Relaxed structures: P-3m1 ZrTe2(0001) on Pm-3m CsPbCl3(100)

12 cells of ZrTe2(0001) on 5 of CsPbCl3(100), with [11-20] along [011]; the film is strained by −0.3% and −4.0% in the plane and +1.7% along its normal. The learned potential PET-MAD placed the film on the substrate, for up to three pairs of terminations. DFT then relaxed up to 6 Å on each side of the interface, with the rest of the substrate held and the rest of the film rigid, and the same atoms of each slab alone.

The interface (60 Cl, 20 Cs, 20 Pb, 48 Te and 24 Zr atoms), relaxed in r2SCAN+rVV10:
172
Lattice="5.6251 5.6251 0 -16.8754 11.2503 0 0 0 48" pbc="T T F"
Cl -2.85 2.801 7.323
Cl 2.775 2.801 7.323
Cl -8.475 8.427 7.323
Cl -2.85 8.427 7.323
Cl -8.475 14.052 7.323
Cs -5.633 5.624 7.867
Cs -0.008 5.624 7.867
Cs 5.617 5.624 7.867
Cs -11.258 11.249 7.867
Cs -5.633 11.249 7.867
Pb -2.825 2.815 10.093
Pb 2.801 2.815 10.093
Pb -8.45 8.44 10.093
Pb -2.824 8.44 10.093
Pb -8.45 14.065 10.093
Cl -0.009 2.798 10.232
Cl -2.832 5.627 10.227
Cl 2.793 5.627 10.227
Cl -11.259 8.424 10.232
Cl -5.634 8.424 10.232
Cl -0.008 8.424 10.232
Cl -14.082 11.252 10.227
Cl -8.457 11.252 10.227
Cl -2.832 11.252 10.227
Cl -11.259 14.049 10.232
Cs 0 0 13.019
Cl -2.813 2.813 13.019
Cl 2.813 2.813 13.019
Cs -5.625 5.625 13.019
Cs 0 5.625 13.019
Cl -8.438 8.438 13.019
Cl -2.813 8.438 13.019
Cs -11.25 11.25 13.019
Cs -5.625 11.25 13.019
Cl -8.438 14.063 13.019
Pb -2.813 2.813 15.831
Cl 0 2.813 15.831
Pb 2.813 2.813 15.831
Cl -8.438 5.625 15.831
Cl -2.813 5.625 15.831
Cl 2.813 5.625 15.831
Cl -11.25 8.438 15.831
Pb -8.438 8.438 15.831
Cl -5.625 8.438 15.831
Pb -2.813 8.438 15.831
Cl 0 8.438 15.831
Cl -14.063 11.25 15.831
Cl -8.438 11.25 15.831
Cl -11.25 14.063 15.831
Pb -8.438 14.063 15.831
Cs 0 0 18.644
Cl -2.813 2.813 18.644
Cl 2.813 2.813 18.644
Cs -5.625 5.625 18.644
Cs 0 5.625 18.644
Cl -8.438 8.438 18.644
Cl -2.813 8.438 18.644
Cs -11.25 11.25 18.644
Cs -5.625 11.25 18.644
Cl -8.438 14.063 18.644
Pb -2.813 2.813 21.456
Cl 0 2.813 21.456
Pb 2.813 2.813 21.456
Cl -8.438 5.625 21.456
Cl -2.813 5.625 21.456
Cl 2.813 5.625 21.456
Cl -11.25 8.438 21.456
Pb -8.438 8.438 21.456
Cl -5.625 8.438 21.456
Pb -2.813 8.438 21.456
Cl 0 8.438 21.456
Cl -14.063 11.25 21.456
Cl -8.438 11.25 21.456
Cl -11.25 14.063 21.456
Pb -8.438 14.063 21.456
Cs -0.072 0.083 24.243
Cs 0.097 5.548 24.248
Cs -5.731 5.742 24.235
Cl -3.048 8.646 24.247
Cs -11.122 11.154 24.23
Cl -2.629 2.612 24.308
Cl 2.633 2.998 24.315
Cl -8.257 13.834 24.252
Cl -8.404 8.445 24.373
Cs -5.643 11.231 24.405
Cl -2.817 5.604 26.315
Cl 0.017 8.468 26.317
Cl -14.029 11.262 26.302
Cl -11.264 14.057 26.324
Cl -11.266 8.451 26.737
Cl 0.003 2.808 26.803
Cl 2.797 5.617 26.814
Cl -5.608 8.386 26.816
Cl -2.79 11.229 26.784
Cl -8.461 11.266 26.784
Pb -2.76 8.384 26.893
Pb -8.48 14.112 26.902
Pb -2.835 2.835 26.977
Pb -14.031 14.03 26.983
Pb -8.444 8.435 27.081
Te -1.339 1.307 30.178
Te 1.46 4.133 30.181
Te -2.287 5.071 30.172
Te -6.041 6.008 30.169
Te -9.8 6.936 30.211
Te 0.521 7.879 30.172
Te -3.24 8.832 30.242
Te -6.969 9.767 30.213
Te -10.715 10.682 30.182
Te -14.475 11.624 30.174
Te -7.896 13.487 30.246
Te -11.658 14.441 30.176
Zr 0.817 1.967 31.99
Zr -2.925 2.894 31.982
Zr 3.627 4.778 31.99
Zr -0.115 5.709 31.987
Zr -3.876 6.633 32.001
Zr -7.609 7.577 32.001
Zr -11.352 8.548 32.028
Zr -1.039 9.469 32
Zr -4.824 10.418 32.036
Zr -8.579 11.32 32.029
Zr -12.31 12.278 31.986
Zr -9.503 15.097 32.007
Te -0.762 3.545 33.796
Te -4.499 4.468 33.808
Te 2.049 6.356 33.796
Te -1.697 7.291 33.794
Te -5.447 8.221 33.813
Te -9.191 9.159 33.833
Te -12.96 10.118 33.809
Te -2.627 11.041 33.814
Te -6.397 11.991 33.828
Te -10.15 12.928 33.809
Te -13.887 13.855 33.798
Te -11.083 16.678 33.803
Te -1.41 1.381 37.004
Te 1.402 4.194 37.004
Te -2.348 5.131 37.004
Te -6.098 6.069 37.004
Te -9.848 7.006 37.004
Te 0.465 7.944 37.004
Te -3.285 8.881 37.004
Te -7.035 9.819 37.004
Te -10.786 10.756 37.004
Te -14.536 11.694 37.004
Te -7.973 13.569 37.004
Te -11.723 14.506 37.004
Zr 0.759 2.009 38.811
Zr -2.991 2.947 38.811
Zr 3.571 4.822 38.811
Zr -0.179 5.76 38.811
Zr -3.929 6.697 38.811
Zr -7.679 7.635 38.811
Zr -11.429 8.572 38.811
Zr -1.116 9.51 38.811
Zr -4.866 10.447 38.811
Zr -8.617 11.385 38.811
Zr -12.367 12.322 38.811
Zr -9.554 15.135 38.811
Te -0.814 3.595 40.623
Te -4.564 4.533 40.623
Te 1.999 6.408 40.623
Te -1.751 7.346 40.623
Te -5.501 8.283 40.623
Te -9.252 9.221 40.623
Te -13.002 10.158 40.623
Te -2.689 11.096 40.623
Te -6.439 12.033 40.623
Te -10.189 12.971 40.623
Te -13.939 13.908 40.623
Te -11.126 16.721 40.623

The strained slab of P-3m1 ZrTe2(0001) alone (48 Te and 24 Zr atoms), relaxed in r2SCAN+rVV10:
72
Lattice="5.6251 5.6251 0 -16.8754 11.2503 0 0 0 24" pbc="T T F"
Te -14.479 11.635 6.75
Te -7.916 13.511 6.75
Te -1.354 1.322 6.751
Te 1.459 4.135 6.75
Te -2.29 5.073 6.75
Te -6.041 6.009 6.75
Te -9.79 6.948 6.751
Te 0.521 7.885 6.75
Te -3.229 8.823 6.75
Te -6.978 9.761 6.751
Te -10.729 10.698 6.751
Te -11.665 14.447 6.75
Zr 0.82 1.96 8.562
Zr -2.93 2.898 8.563
Zr 3.63 4.774 8.562
Zr -0.121 5.71 8.562
Zr -3.87 6.649 8.563
Zr -7.621 7.584 8.563
Zr -11.369 8.525 8.563
Zr -1.055 9.46 8.563
Zr -4.807 10.398 8.563
Zr -8.554 11.338 8.563
Zr -12.306 12.273 8.563
Zr -9.496 15.086 8.562
Te -0.76 3.545 10.371
Te -4.51 4.482 10.37
Te 2.053 6.356 10.37
Te -1.697 7.294 10.371
Te -5.447 8.232 10.371
Te -9.197 9.17 10.37
Te -12.947 10.107 10.371
Te -2.635 11.044 10.372
Te -6.386 11.981 10.371
Te -10.135 12.919 10.371
Te -13.885 13.857 10.371
Te -11.071 16.669 10.37
Te -1.402 1.384 13.631
Te 1.411 4.196 13.631
Te -2.34 5.134 13.631
Te -6.09 6.071 13.631
Te -9.84 7.009 13.631
Te 0.473 7.946 13.631
Te -3.277 8.884 13.631
Te -7.027 9.821 13.631
Te -10.777 10.759 13.631
Te -14.527 11.696 13.631
Te -7.965 13.571 13.631
Te -11.715 14.509 13.631
Zr 0.767 2.012 15.439
Zr -2.983 2.95 15.439
Zr 3.579 4.825 15.439
Zr -0.171 5.762 15.439
Zr -3.921 6.7 15.439
Zr -7.671 7.637 15.439
Zr -11.421 8.575 15.439
Zr -1.108 9.512 15.439
Zr -4.858 10.45 15.439
Zr -8.608 11.387 15.439
Zr -12.358 12.325 15.439
Zr -9.546 15.137 15.439
Te -0.805 3.598 17.25
Te -4.556 4.536 17.25
Te 2.007 6.411 17.25
Te -1.743 7.348 17.25
Te -5.493 8.286 17.25
Te -9.243 9.223 17.25
Te -12.993 10.161 17.25
Te -2.681 11.098 17.25
Te -6.431 12.036 17.25
Te -10.181 12.973 17.25
Te -13.931 13.911 17.25
Te -11.118 16.724 17.25

The interface (60 Cl, 20 Cs, 20 Pb, 48 Te and 24 Zr atoms), relaxed in r2SCAN+rVV10:
172
Lattice="5.6251 5.6251 0 -16.8754 11.2503 0 0 0 48" pbc="T T F"
Pb -2.824 2.806 7.29
Pb 2.801 2.806 7.29
Pb -8.449 8.431 7.29
Pb -2.824 8.431 7.29
Pb -8.449 14.056 7.29
Cl -0.003 2.8 7.683
Cl -2.82 5.62 7.683
Cl 2.805 5.62 7.683
Cl -11.253 8.426 7.683
Cl -5.628 8.426 7.683
Cl -0.003 8.426 7.683
Cl -14.07 11.245 7.683
Cl -8.445 11.245 7.683
Cl -2.82 11.245 7.683
Cl -11.253 14.051 7.683
Cl -2.815 2.803 9.965
Cs -5.627 5.618 10.011
Cs -0.002 5.618 10.011
Cl -8.44 8.428 9.965
Cl -2.815 8.428 9.965
Cs -11.252 11.243 10.011
Cs -5.627 11.243 10.011
Cl -14.065 14.053 9.965
Cl -8.44 14.053 9.965
Cs -11.252 16.868 10.011
Pb -2.813 2.813 12.836
Cl 0 2.813 12.836
Pb 2.813 2.813 12.836
Cl -8.438 5.625 12.836
Cl -2.813 5.625 12.836
Cl 2.813 5.625 12.836
Cl -11.25 8.438 12.836
Pb -8.438 8.438 12.836
Cl -5.625 8.438 12.836
Pb -2.813 8.438 12.836
Cl 0 8.438 12.836
Cl -14.063 11.25 12.836
Cl -8.438 11.25 12.836
Cl -11.25 14.063 12.836
Pb -8.438 14.063 12.836
Cs 0 0 15.648
Cl -2.813 2.813 15.648
Cl 2.813 2.813 15.648
Cs -5.625 5.625 15.648
Cs 0 5.625 15.648
Cl -8.438 8.438 15.648
Cl -2.813 8.438 15.648
Cs -11.25 11.25 15.648
Cs -5.625 11.25 15.648
Cl -8.438 14.063 15.648
Pb -2.813 2.813 18.461
Cl 0 2.813 18.461
Pb 2.813 2.813 18.461
Cl -8.438 5.625 18.461
Cl -2.813 5.625 18.461
Cl 2.813 5.625 18.461
Cl -11.25 8.438 18.461
Pb -8.438 8.438 18.461
Cl -5.625 8.438 18.461
Pb -2.813 8.438 18.461
Cl 0 8.438 18.461
Cl -14.063 11.25 18.461
Cl -8.438 11.25 18.461
Cl -11.25 14.063 18.461
Pb -8.438 14.063 18.461
Cs 0 0 21.273
Cl -2.813 2.813 21.273
Cl 2.813 2.813 21.273
Cs -5.625 5.625 21.273
Cs 0 5.625 21.273
Cl -8.438 8.438 21.273
Cl -2.813 8.438 21.273
Cs -11.25 11.25 21.273
Cs -5.625 11.25 21.273
Cl -8.438 14.063 21.273
Cl -3.099 5.638 23.762
Cl -8.259 11.286 23.827
Cl -11.267 13.723 23.828
Cl 0.058 3.392 24.033
Pb -2.702 2.846 24.142
Pb 2.84 2.881 24.15
Cl 3.394 5.666 24.115
Cl 0.079 8.134 24.117
Cl -11.271 8.653 24.134
Cl -14.437 11.307 24.102
Pb -8.505 14.092 24.115
Pb -2.768 8.395 24.262
Pb -8.422 8.498 24.291
Cl -5.591 8.538 24.443
Cl -8.382 5.639 24.792
Cs -5.262 5.36 26.445
Cs -11.368 11.407 26.416
Cs -5.937 11.527 26.486
Cs 0.233 5.646 26.622
Cs -16.784 11.202 26.655
Cl -2.606 2.931 26.944
Cl -2.568 7.699 26.925
Cl -8.837 13.971 26.909
Cl -8.648 9.168 26.956
Cl -13.858 14.128 26.956
Te -0.92 1.715 30.167
Te 1.905 4.511 30.168
Te -1.873 5.462 30.174
Te -5.609 6.413 30.218
Te -9.345 7.326 30.217
Te 0.952 8.279 30.171
Te -2.797 9.214 30.211
Te -6.536 10.13 30.225
Te -10.258 11.061 30.209
Te -14.029 12.004 30.162
Te -7.456 13.88 30.208
Te -11.214 14.808 30.17
Zr 1.257 2.342 31.971
Zr -2.503 3.293 31.983
Zr -6.255 4.221 32.008
Zr 4.074 5.163 31.97
Zr 0.314 6.099 31.976
Zr -3.424 7.052 32.011
Zr -7.193 7.978 32.039
Zr -10.929 8.907 32.028
Zr -14.672 9.843 31.988
Zr -4.367 10.793 32.04
Zr -8.11 11.735 32.025
Zr -11.872 12.658 31.986
Te -0.322 3.925 33.779
Te -4.07 4.864 33.802
Te -7.815 5.802 33.836
Te 2.489 6.738 33.78
Te -1.251 7.672 33.81
Te -5.011 8.611 33.831
Te -8.765 9.566 33.834
Te -12.521 10.503 33.809
Te -16.265 11.433 33.784
Te -5.949 12.37 33.843
Te -9.711 13.314 33.804
Te -13.454 14.245 33.779
Te -0.965 1.766 37.005
Te 1.847 4.579 37.005
Te -1.903 5.516 37.005
Te -5.653 6.454 37.005
Te -9.403 7.391 37.005
Te 0.91 8.329 37.005
Te -2.84 9.267 37.005
Te -6.591 10.204 37.005
Te -10.341 11.142 37.005
Te -14.091 12.079 37.005
Te -7.528 13.954 37.005
Te -11.278 14.892 37.005
Zr 1.203 2.395 38.812
Zr -2.547 3.332 38.812
Zr -6.297 4.27 38.812
Zr 4.016 5.207 38.812
Zr 0.266 6.145 38.812
Zr -3.484 7.082 38.812
Zr -7.234 8.02 38.812
Zr -10.984 8.957 38.812
Zr -14.734 9.895 38.812
Zr -4.422 10.832 38.812
Zr -8.172 11.77 38.812
Zr -11.922 12.707 38.812
Te -0.369 3.981 40.624
Te -4.119 4.918 40.624
Te -7.869 5.856 40.624
Te 2.444 6.793 40.624
Te -1.306 7.731 40.624
Te -5.057 8.668 40.624
Te -8.807 9.606 40.624
Te -12.557 10.543 40.624
Te -16.307 11.481 40.624
Te -5.994 12.419 40.624
Te -9.744 13.356 40.624
Te -13.494 14.294 40.624
